Relaxed crystal structures

TaWC2 (R-3m), relaxed in r2SCAN:
{"group": "R-3m", "cell": {"a": 3.122, "c": 15.248}, "sites": [["Ta", "3a", 0, 0, 0], ["W", "3b", 0, 0, 0.5], ["C", "6c", 0, 0, 0.249]]}

WC (Fm-3m), relaxed in r2SCAN:
{"group": "Fm-3m", "cell": {"a": 4.365}, "sites": [["W", "4a", 0, 0, 0], ["C", "4b", 0.5, 0.5, 0.5]]}

TaWS (P4/nmm), relaxed in r2SCAN:
{"group": "P4/nmm", "origin": 2, "cell": {"a": 3.266, "c": 9.625}, "sites": [["W", "2c", 0.25, 0.25, 0.0754], ["Ta", "2c", 0.25, 0.25, 0.7543], ["S", "2c", 0.25, 0.25, 0.3529]]}

Ta2S (P4/nmm), relaxed in r2SCAN:
{"group": "P4/nmm", "origin": 2, "cell": {"a": 3.317, "c": 9.478}, "sites": [["Ta", "2c", 0.25, 0.25, 0.0818], ["Ta", "2c", 0.25, 0.25, 0.7387], ["S", "2c", 0.25, 0.25, 0.3651]]}

TaWC (P4/nmm), relaxed in r2SCAN:
{"group": "P4/nmm", "origin": 2, "cell": {"a": 3.191, "c": 7.634}, "sites": [["W", "2c", 0.25, 0.25, 0.0882], ["Ta", "2c", 0.25, 0.25, 0.6435], ["C", "2c", 0.25, 0.25, 0.3627]]}

TaW2C (P4/nmm), relaxed in r2SCAN:
{"group": "P4/nmm", "origin": 2, "cell": {"a": 3.178, "c": 10.849}, "sites": [["W", "2c", 0.25, 0.25, 0.0768], ["W", "2c", 0.25, 0.25, 0.7899], ["Ta", "2c", 0.25, 0.25, 0.3979], ["C", "2c", 0.25, 0.25, 0.5961]]}

Ta3W4C2 (I4/mmm), relaxed in r2SCAN:
{"group": "I4/mmm", "cell": {"a": 3.187, "c": 25.107}, "sites": [["Ta", "2a", 0, 0, 0], ["W", "4e", 0, 0, 0.4332], ["W", "4e", 0, 0, 0.1247], ["C", "4e", 0, 0, 0.2082], ["Ta", "4e", 0, 0, 0.2938]]}

Ta3W4C3 (I4/mmm), relaxed in r2SCAN:
{"group": "I4/mmm", "cell": {"a": 3.159, "c": 26.309}, "sites": [["Ta", "2a", 0, 0, 0], ["C", "2b", 0, 0, 0.5], ["C", "4e", 0, 0, 0.0821], ["Ta", "4e", 0, 0, 0.4123], ["W", "4e", 0, 0, 0.1626], ["W", "4e", 0, 0, 0.2816]]}

TaWC (P4/nmm), relaxed in r2SCAN:
{"group": "P4/nmm", "origin": 2, "cell": {"a": 3.166, "c": 15.336}, "sites": [["W", "2c", 0.25, 0.25, 0.0539], ["W", "2c", 0.25, 0.25, 0.8494], ["C", "2c", 0.25, 0.25, 0.7135], ["Ta", "2c", 0.25, 0.25, 0.2807], ["Ta", "2c", 0.25, 0.25, 0.5756], ["C", "2c", 0.25, 0.25, 0.4272]]}

Ta3W4C3 (P4/nmm), relaxed in r2SCAN:
{"group": "P4/nmm", "origin": 2, "cell": {"a": 3.159, "c": 26.216}, "sites": [["W", "2c", 0.25, 0.25, 0.0307], ["W", "2c", 0.25, 0.25, 0.9097], ["W", "2c", 0.25, 0.25, 0.1523], ["W", "2c", 0.25, 0.25, 0.7906], ["C", "2c", 0.25, 0.25, 0.7103], ["Ta", "2c", 0.25, 0.25, 0.2845], ["Ta", "2c", 0.25, 0.25, 0.6286], ["C", "2c", 0.25, 0.25, 0.3713], ["C", "2c", 0.25, 0.25, 0.5435], ["Ta", "2c", 0.25, 0.25, 0.4589]]}

Ta3W4C3 (P-3m1), relaxed in r2SCAN:
{"group": "P-3m1", "cell": {"a": 3.071, "c": 16.37}, "sites": [["Ta", "1a", 0, 0, 0], ["C", "2d", "1/3", "2/3", 0.0815], ["Ta", "2d", "1/3", "2/3", 0.842], ["W", "2c", 0, 0, 0.295], ["W", "2d", "1/3", "2/3", 0.4263], ["C", "1b", 0, 0, 0.5]]}
